Relaxed structures: Fm-3m Co2MnGe(100) on Pnma SrZrO3(010)

2 cells of Co2MnGe(100) on 1 of SrZrO3(010), with [010] along [001]; the film is strained by +2.8% and +2.0% in the plane and −2.6% along its normal. The learned potential PET-MAD placed the film on the substrate, for up to three pairs of terminations. DFT then relaxed up to 6 Å on each side of the interface, with the rest of the substrate held and the rest of the film rigid, and the same atoms of each slab alone.

The interface (20 Co, 10 Ge, 10 Mn, 30 O, 10 Sr and 10 Zr atoms), relaxed in r2SCAN+rVV10:
90
Lattice="5.782 0 0 0 5.8258 0 0 0 46.08" pbc="T T F"
O 3.272 2.736 6.673
O 5.402 5.648 6.671
Sr 3.007 0.238 6.816
Sr 5.671 3.154 6.821
O 1.163 1.737 8.419
O 1.73 4.651 8.418
Zr 0.014 0.02 8.672
Zr 2.879 2.931 8.673
O 4.058 1.171 8.973
O 4.616 4.085 8.974
O 0.414 0.118 10.769
Sr 5.761 2.729 10.784
O 2.478 3.032 10.769
Sr 2.914 5.641 10.782
O 4.118 1.238 12.494
O 4.555 4.151 12.494
Zr 0 0 12.807
Zr 2.891 2.913 12.807
O 1.227 1.675 13.12
O 1.664 4.588 13.12
Sr 2.855 0.178 14.858
O 3.312 2.806 14.858
Sr 0.036 3.091 14.858
O 5.361 5.718 14.858
O 1.227 1.675 16.596
O 1.664 4.588 16.596
Zr 0 0 16.909
Zr 2.891 2.913 16.909
O 4.118 1.238 17.222
O 4.555 4.151 17.222
O 0.42 0.107 18.959
Sr 5.746 2.735 18.959
O 2.47 3.02 18.959
Sr 2.927 5.648 18.959
O 4.081 1.208 20.76
O 4.591 4.121 20.758
Zr 2.864 2.9 21.005
Zr 0.027 5.813 21.005
O 1.15 1.755 21.269
O 1.74 4.668 21.267
Sr 2.929 0.071 23.106
O 3.168 2.866 23.055
Sr 5.743 2.99 23.106
O 5.506 5.771 23.055
O 1.505 1.415 24.962
O 1.388 4.328 24.963
Zr 5.77 0.016 25.125
O 4.428 1.561 25.118
Zr 2.904 2.929 25.125
O 4.246 4.474 25.12
Co 1.464 1.461 26.969
Co 4.348 1.488 27.04
Co 1.428 4.374 26.969
Co 4.327 4.401 27.041
Mn 0.017 0.02 28.389
Mn 2.875 2.933 28.389
Ge 2.877 0.019 28.465
Ge 0.015 2.931 28.465
Co 1.447 1.475 29.801
Co 4.337 1.477 29.788
Co 1.445 4.388 29.801
Co 4.337 4.39 29.788
Mn 2.893 0.019 31.193
Ge 5.778 0.02 31.197
Ge 2.896 2.933 31.197
Mn 5.781 2.932 31.193
Co 1.446 1.475 32.581
Co 4.337 1.475 32.581
Co 1.446 4.388 32.581
Co 4.337 4.388 32.581
Mn 0.001 0.019 33.962
Ge 2.892 0.019 33.962
Ge 0.001 2.932 33.962
Mn 2.892 2.932 33.962
Co 1.446 1.475 35.342
Co 4.337 1.475 35.342
Co 1.446 4.388 35.342
Co 4.337 4.388 35.342
Ge 0.001 0.019 36.722
Mn 2.892 0.019 36.722
Mn 0.001 2.932 36.722
Ge 2.892 2.932 36.722
Co 1.446 1.475 38.103
Co 4.337 1.475 38.103
Co 1.446 4.388 38.103
Co 4.337 4.388 38.103
Mn 0.001 0.019 39.483
Ge 2.892 0.019 39.483
Ge 0.001 2.932 39.483
Mn 2.892 2.932 39.483

The strained slab of Fm-3m Co2MnGe(100) alone (20 Co, 10 Ge and 10 Mn atoms), relaxed in r2SCAN+rVV10:
40
Lattice="5.782 0 0 0 5.8258 0 0 0 25.6" pbc="T T F"
Co 1.448 1.473 6.455
Co 4.338 1.469 6.455
Co 1.447 4.382 6.455
Co 4.339 4.386 6.455
Ge 2.892 0.014 7.948
Ge 0.001 2.927 7.948
Mn 0.002 0.014 7.966
Mn 2.893 2.926 7.966
Co 1.447 1.471 9.335
Co 4.338 1.47 9.335
Co 1.447 4.383 9.335
Co 4.338 4.384 9.335
Ge 0.001 0.014 10.733
Mn 2.892 0.014 10.718
Mn 0.001 2.927 10.718
Ge 2.892 2.927 10.733
Co 1.447 1.47 12.11
Co 4.338 1.47 12.11
Co 1.447 4.383 12.11
Co 4.338 4.383 12.11
Mn 0.001 0.014 13.49
Ge 2.892 0.014 13.49
Ge 0.001 2.927 13.49
Mn 2.892 2.927 13.49
Co 1.447 1.47 14.87
Co 4.338 1.47 14.87
Co 1.447 4.383 14.87
Co 4.338 4.383 14.87
Ge 0.001 0.014 16.251
Mn 2.892 0.014 16.251
Mn 0.001 2.927 16.251
Ge 2.892 2.927 16.251
Co 1.447 1.47 17.631
Co 4.338 1.47 17.631
Co 1.447 4.383 17.631
Co 4.338 4.383 17.631
Mn 0.001 0.014 19.011
Ge 2.892 0.014 19.011
Ge 0.001 2.927 19.011
Mn 2.892 2.927 19.011

The interface (20 Co, 10 Ge, 10 Mn, 30 O, 10 Sr and 10 Zr atoms), relaxed in r2SCAN+rVV10:
90
Lattice="5.782 0 0 0 5.8258 0 0 0 46.08" pbc="T T F"
O 3.272 2.736 6.575
O 5.402 5.648 6.574
Sr 3.007 0.238 6.719
Sr 5.671 3.154 6.723
O 1.163 1.737 8.321
O 1.73 4.651 8.32
Zr 0.014 0.02 8.575
Zr 2.879 2.931 8.575
O 4.058 1.171 8.876
O 4.616 4.085 8.877
O 0.414 0.118 10.671
Sr 5.761 2.729 10.686
O 2.478 3.032 10.672
Sr 2.914 5.641 10.685
O 4.118 1.238 12.397
O 4.555 4.151 12.397
Zr 0 0 12.71
Zr 2.891 2.913 12.71
O 1.227 1.675 13.023
O 1.664 4.588 13.023
Sr 2.855 0.178 14.761
O 3.312 2.806 14.761
Sr 0.036 3.091 14.761
O 5.361 5.718 14.761
O 1.227 1.675 16.498
O 1.664 4.588 16.498
Zr 0 0 16.811
Zr 2.891 2.913 16.811
O 4.118 1.238 17.124
O 4.555 4.151 17.124
O 0.42 0.107 18.862
Sr 5.746 2.735 18.862
O 2.47 3.02 18.862
Sr 2.927 5.648 18.862
O 4.549 4.153 20.586
O 4.072 1.212 20.731
Zr 2.852 2.892 20.907
Zr 0.024 5.814 20.903
O 1.14 1.752 21.132
O 1.694 4.637 21.141
O 3.242 3.111 22.968
Sr 5.727 3.057 22.957
O 5.457 5.601 22.973
Sr 2.985 5.735 22.968
O 1.454 1.461 24.124
Zr 0.121 0.132 24.959
Zr 2.795 2.796 24.96
O 1.45 4.37 25.021
O 4.347 1.461 25.107
O 4.339 4.377 25.265
Mn 1.451 4.373 27.135
Mn 4.344 1.46 27.165
Ge 4.343 4.375 27.231
Ge 1.455 1.461 27.289
Co 2.913 2.939 28.524
Co 5.776 5.809 28.524
Co 5.775 2.938 28.568
Co 2.913 5.809 28.569
Mn 1.453 1.461 29.96
Ge 4.344 1.461 29.967
Ge 1.453 4.374 29.969
Mn 4.344 4.374 29.988
Co 0.009 0.006 31.337
Co 2.898 0.005 31.342
Co 0.008 2.917 31.342
Co 2.898 2.916 31.337
Ge 1.453 1.461 32.733
Mn 4.344 1.461 32.733
Mn 1.453 4.374 32.733
Ge 4.344 4.374 32.733
Co 0.008 0.005 34.114
Co 2.899 0.005 34.114
Co 0.008 2.917 34.114
Co 2.899 2.917 34.114
Mn 1.453 1.461 35.494
Ge 4.344 1.461 35.494
Ge 1.453 4.374 35.494
Mn 4.344 4.374 35.494
Co 0.008 0.005 36.874
Co 2.899 0.005 36.874
Co 0.008 2.917 36.874
Co 2.899 2.917 36.874
Ge 1.453 1.461 38.254
Mn 4.344 1.461 38.254
Mn 1.453 4.374 38.254
Ge 4.344 4.374 38.254
Co 0.008 0.005 39.635
Co 2.899 0.005 39.635
Co 0.008 2.917 39.635
Co 2.899 2.917 39.635

The strained slab of Fm-3m Co2MnGe(100) alone (20 Co, 10 Ge and 10 Mn atoms), relaxed in r2SCAN+rVV10:
40
Lattice="5.782 0 0 0 5.8258 0 0 0 25.6" pbc="T T F"
Mn 4.343 1.463 6.49
Mn 1.452 4.375 6.49
Ge 1.451 1.461 6.62
Ge 4.342 4.374 6.62
Co 0.006 0.005 7.905
Co 2.897 0.005 7.905
Co 0.006 2.918 7.905
Co 2.897 2.918 7.905
Mn 1.451 1.461 9.338
Mn 4.342 4.374 9.338
Ge 4.343 1.461 9.351
Ge 1.452 4.374 9.351
Co 0.006 0.004 10.717
Co 2.897 0.004 10.717
Co 0.006 2.917 10.717
Co 2.897 2.917 10.717
Ge 1.451 1.461 12.11
Mn 4.342 1.461 12.11
Mn 1.451 4.374 12.11
Ge 4.342 4.374 12.11
Co 0.006 0.004 13.49
Co 2.897 0.004 13.49
Co 0.006 2.917 13.49
Co 2.897 2.917 13.49
Mn 1.451 1.461 14.87
Ge 4.342 1.461 14.87
Ge 1.451 4.374 14.87
Mn 4.342 4.374 14.87
Co 0.006 0.004 16.251
Co 2.897 0.004 16.251
Co 0.006 2.917 16.251
Co 2.897 2.917 16.251
Ge 1.451 1.461 17.631
Mn 4.342 1.461 17.631
Mn 1.451 4.374 17.631
Ge 4.342 4.374 17.631
Co 0.006 0.004 19.011
Co 2.897 0.004 19.011
Co 0.006 2.917 19.011
Co 2.897 2.917 19.011

The interface (20 Co, 10 Ge, 10 Mn, 30 O, 10 Sr and 10 Zr atoms), relaxed in r2SCAN+rVV10:
90
Lattice="5.782 0 0 0 5.8258 0 0 0 48" pbc="T T F"
O 4.189 1.306 7.295
O 4.484 4.22 7.289
Zr 5.714 0.023 7.567
Zr 2.957 2.938 7.567
O 1.35 1.535 7.79
O 1.542 4.449 7.791
Sr 2.829 0.134 9.411
Sr 0.061 3.045 9.409
O 3.302 2.832 9.521
O 5.373 5.742 9.52
O 1.225 1.672 11.247
O 1.665 4.585 11.248
Zr 2.884 2.901 11.578
Zr 0.005 5.813 11.579
O 4.118 1.238 11.878
O 4.555 4.151 11.878
O 0.42 0.107 13.616
Sr 5.746 2.735 13.616
O 2.47 3.02 13.616
Sr 2.927 5.648 13.616
O 4.118 1.238 15.354
O 4.555 4.151 15.354
Zr 0 0 15.666
Zr 2.891 2.913 15.666
O 1.227 1.675 15.979
O 1.664 4.588 15.979
Sr 2.855 0.178 17.717
O 3.312 2.806 17.717
Sr 0.036 3.091 17.717
O 5.361 5.718 17.717
O 1.227 1.675 19.455
O 1.664 4.588 19.455
Zr 0 0 19.768
Zr 2.891 2.913 19.768
O 4.118 1.238 20.081
O 4.555 4.151 20.081
O 0.408 0.091 21.811
Sr 5.756 2.74 21.799
O 2.481 3.005 21.811
Sr 2.916 5.652 21.798
O 4.142 1.256 23.593
O 4.528 4.17 23.594
Zr 0.014 0.007 23.889
Zr 2.876 2.919 23.889
O 1.231 1.663 24.098
O 1.656 4.575 24.1
Sr 2.957 0.174 25.682
Sr 5.72 3.09 25.683
O 3.166 2.764 25.946
O 5.5 5.676 25.945
Mn 2.939 2.774 28.062
Mn 5.72 5.686 28.063
Ge 0.003 2.702 28.592
Ge 2.871 5.615 28.591
Co 1.445 1.262 29.746
Co 4.32 1.263 29.749
Co 1.43 4.175 29.746
Co 4.336 4.176 29.748
Ge 2.882 2.716 31.156
Mn 5.773 2.714 31.193
Mn 2.883 5.627 31.192
Ge 5.773 5.629 31.156
Co 1.435 1.253 32.551
Co 4.329 1.254 32.554
Co 1.438 4.167 32.551
Co 4.326 4.166 32.554
Mn 2.882 2.709 33.942
Ge 5.773 2.709 33.942
Ge 2.882 5.622 33.942
Mn 5.773 5.622 33.942
Co 1.436 1.252 35.323
Co 4.327 1.252 35.323
Co 1.436 4.165 35.323
Co 4.327 4.165 35.323
Ge 2.882 2.709 36.703
Mn 5.773 2.709 36.703
Mn 2.882 5.622 36.703
Ge 5.773 5.622 36.703
Co 1.436 1.252 38.083
Co 4.327 1.252 38.083
Co 1.436 4.165 38.083
Co 4.327 4.165 38.083
Mn 2.882 2.709 39.463
Ge 5.773 2.709 39.463
Ge 2.882 5.622 39.463
Mn 5.773 5.622 39.463
Co 1.436 1.252 40.844
Co 4.327 1.252 40.844
Co 1.436 4.165 40.844
Co 4.327 4.165 40.844
